Relaxed crystal structures

HgGeS (P21/m), relaxed in r2SCAN+rVV10:
{"group": "P2_1/m", "cell": {"a": 5.53, "b": 3.482, "c": 7.933, "beta": 107.67}, "sites": [["Hg", "2e", 0.2273, 0.25, 0.4666], ["Ge", "2e", 0.7299, 0.25, 0.8737], ["S", "2e", 0.2002, 0.25, 0.9068]]}

ScSeS (Pnma), relaxed in r2SCAN+rVV10:
{"group": "Pnma", "cell": {"a": 21.913, "b": 3.875, "c": 6.578}, "sites": [["Sc", "4c", 0.0576, 0.25, 0.6138], ["Sc", "4c", 0.3186, 0.25, 0.532], ["Se", "4c", 0.2668, 0.25, 0.1497], ["Se", "4c", 0.3557, 0.25, 0.9402], ["S", "4c", 0.1197, 0.25, 0.9405], ["S", "4c", 1.0054, 0.25, 0.2783]]}

TlSeS (C2/c), relaxed in r2SCAN+rVV10:
{"group": "C2/c", "cell": {"a": 13.481, "b": 5.439, "c": 10.667, "beta": 121.84}, "sites": [["Tl", "8f", 0.1213, 0.2112, 0.4989], ["Se", "8f", 0.1012, 0.3073, 0.788], ["S", "8f", 0.1312, 0.3718, 0.1847]]}

TlSeS (C2), relaxed in r2SCAN+rVV10:
{"group": "C2", "cell": {"a": 10.53, "b": 5.745, "c": 5.931, "beta": 108.23}, "sites": [["Tl", "4c", 0.149, 0, 0.3168], ["S", "4c", 0.1434, 0.1699, 0.8319], ["Se", "4c", 0.0263, 0.4875, 0.7145]]}
